Relaxed structures: P63/mmc WS2(0001) on P42/mnm SnO2(101)

6 cells of WS2(0001) on 2 of SnO2(101), with [1-100] along [10-1]; the film is strained by +4.5% and +0.0% in the plane and −0.5% along its normal. The learned potential PET-MAD placed the film on the substrate, for up to three pairs of terminations. DFT then relaxed up to 6 Å on each side of the interface, with the rest of the substrate held and the rest of the film rigid, and the same atoms of each slab alone.

The strained slab of P63/mmc WS2(0001) alone (48 S and 24 W atoms), relaxed in r2SCAN+rVV10:
72
Lattice="0 5.7317 0 -9.5039 0 0 0 0 34.56" pbc="T T F"
S -6.749 2.696 6.492
S -3.581 2.697 6.492
S -0.413 2.697 6.493
S -8.333 5.562 6.492
S -5.165 5.562 6.492
S -1.997 5.562 6.493
W -8.333 1.729 8.031
W -5.165 1.729 8.031
W -1.997 1.729 8.031
W -6.749 4.595 8.031
W -3.581 4.595 8.031
W -0.413 4.595 8.031
S -6.749 2.696 9.568
S -3.581 2.696 9.568
S -0.413 2.696 9.568
S -8.333 5.562 9.568
S -5.165 5.562 9.568
S -1.997 5.562 9.568
S -6.748 0.822 12.61
S -3.58 0.822 12.61
S -0.413 0.822 12.61
S -8.332 3.688 12.61
S -5.165 3.688 12.61
S -1.997 3.688 12.61
W -8.332 1.787 14.152
W -5.164 1.787 14.152
W -1.996 1.787 14.152
W -6.748 4.652 14.152
W -3.58 4.652 14.152
W -0.412 4.652 14.152
S -6.749 0.823 15.695
S -3.581 0.823 15.695
S -0.413 0.823 15.695
S -8.333 3.688 15.695
S -5.165 3.688 15.695
S -1.997 3.688 15.695
S -8.355 1.793 18.794
S -5.187 1.793 18.794
S -2.019 1.793 18.794
S -6.771 4.659 18.794
S -3.603 4.659 18.794
S -0.435 4.659 18.794
W -6.771 0.829 20.337
W -3.603 0.829 20.337
W -0.435 0.829 20.337
W -8.355 3.695 20.337
W -5.187 3.695 20.337
W -2.019 3.695 20.337
S -8.355 1.792 21.88
S -5.187 1.792 21.88
S -2.019 1.792 21.88
S -6.771 4.658 21.88
S -3.603 4.658 21.88
S -0.435 4.658 21.88
S -6.771 0.809 24.947
S -3.602 0.809 24.947
S -0.434 0.809 24.947
S -8.354 3.674 24.947
S -5.186 3.674 24.947
S -2.018 3.674 24.947
W -8.355 1.772 26.489
W -5.187 1.772 26.489
W -2.019 1.772 26.489
W -6.771 4.638 26.489
W -3.603 4.638 26.489
W -0.435 4.638 26.489
S -6.77 0.808 28.032
S -3.602 0.808 28.032
S -0.434 0.808 28.032
S -8.354 3.674 28.032
S -5.186 3.674 28.032
S -2.018 3.674 28.032
